Relaxed surfaces of Ti8O13 (R-3)

Miller indices refer to the conventional cell with roughly a = 7.7 Å, c = 14.0 Å. A slab's termination, or an adsorbate's site, needn't be the most stable one. Unless it was free, the lattice is the bulk crystal's, which may come from another functional.

A (11-23) slab with NH3 added as an adsorbate (H3NO78Ti48), relaxed in r2SCAN+U with the first 42 atoms held:
130
Lattice="13.0699 0 0 -4.7821 12.831 0 0 0 23.1509" pbc="T T F"
O -0.909 12.677 6.106
O 5.661 12.792 6.149
O 6.466 1.33 6.334
O 2.58 2.435 6.291
O -0.12 1.181 6.356
O 9.236 2.48 6.486
Ti 4.357 1.793 6.565
Ti 10.975 1.77 6.693
O -1.143 3.409 6.661
O 5.32 3.569 6.759
O 1.026 4.772 6.833
Ti 0.89 2.758 6.861
Ti 7.484 2.793 6.921
O 7.499 4.82 6.883
O 3.966 6.293 6.917
O 10.422 6.343 6.862
O -1.118 9.877 7.196
O 5.393 9.914 7.201
Ti -0.904 5.277 7.337
Ti 5.583 5.253 7.327
Ti 2.002 6.309 7.327
Ti 8.56 6.357 7.31
O -0.06 7.265 7.419
O 6.459 7.261 7.413
Ti -2.031 8.174 7.394
Ti 4.497 8.201 7.395
O 2.483 8.422 7.466
O 9.008 8.478 7.491
Ti 0.743 9.293 7.593
Ti 7.287 9.33 7.602
Ti -0.971 11.893 7.621
Ti 5.516 11.898 7.651
Ti 0.277 0.239 8.024
Ti 6.722 0.264 8.006
O 0.968 11.269 7.966
O 7.456 11.307 7.969
O -2.789 12.224 8.224
O 3.734 12.247 8.199
O 4.681 0.835 8.293
O 11.157 0.968 8.341
O 0.892 2.124 8.569
O 7.415 2.131 8.596
O 5.617 5.162 9.113
O -0.925 5.164 9.151
O 1.774 6.523 9.3
O 8.308 6.555 9.29
O 4.55 7.91 9.339
O -1.993 7.908 9.351
Ti -0.304 7.075 9.546
Ti 6.245 7.098 9.537
O 0.601 8.923 9.56
O 7.114 8.946 9.562
Ti 2.65 8.352 9.689
Ti 9.189 8.382 9.682
O 5.716 11.794 9.913
O -3.74 10.278 10.01
O 2.823 10.258 10.002
O -0.803 11.757 9.98
Ti 0.877 10.813 10.08
Ti 7.403 10.84 10.08
O -0.001 0.007 10.341
Ti -2.759 11.895 10.267
Ti 3.759 11.896 10.251
O 1.761 12.82 10.334
Ti 4.53 0.902 10.369
Ti 11.057 0.94 10.423
Ti 0.899 2.028 10.586
Ti 7.415 1.995 10.606
O 5.477 2.55 10.642
O 12.006 2.56 10.658
O 2.574 1.028 10.766
O 9.101 1.047 10.784
Ti -0.908 4.444 11.036
Ti 5.621 4.44 11.006
O 7.689 3.89 11.135
O 1.137 3.874 11.182
Ti 2.018 5.726 11.193
Ti 8.573 5.756 11.168
O 3.74 4.941 11.333
O 10.266 4.948 11.366
O -0.033 6.289 11.425
O 6.497 6.278 11.398
O 2.644 7.654 11.566
O 9.185 7.677 11.561
O 0.9 10.683 12.102
O 7.412 10.708 12.096
O -2.896 11.858 12.347
O 3.643 11.868 12.35
O 4.552 0.58 12.458
O 11.077 0.611 12.488
Ti 1.497 12.575 12.649
Ti 8.029 12.593 12.64
O 0.831 1.526 12.689
O 7.352 1.529 12.715
Ti 2.763 0.975 12.988
Ti 9.271 0.969 13.044
Ti 7.533 3.525 13.096
Ti 0.955 3.475 13.239
O 5.795 4.342 13.18
O -0.755 4.373 13.21
Ti 3.777 4.652 13.283
Ti 10.307 4.684 13.315
O 1.803 5.531 13.322
O 8.325 5.557 13.297
O 2.928 2.888 13.438
Ti -0.271 6.514 13.402
Ti 6.267 6.518 13.382
Ti 2.643 7.548 13.379
Ti 9.174 7.575 13.375
O 9.416 2.921 13.51
O 4.392 6.477 13.832
Ti 0.843 10.073 13.797
Ti 7.374 10.088 13.793
O -2.156 6.503 13.852
O 0.716 8.075 13.891
O 7.245 8.085 13.871
O 2.876 9.439 14.018
O 9.398 9.464 14.024
Ti -2.673 11.089 14.006
Ti 3.859 11.065 14
O -0.956 10.436 14.226
O 5.581 10.42 14.232
O 1.818 11.643 14.336
O 8.337 11.672 14.335
O 2.557 0.111 14.528
O 9.119 0.07 14.542
H 1.232 1.822 15.386
N 0.663 2.671 15.355
H -0.296 2.371 15.5
H 0.922 3.235 16.156
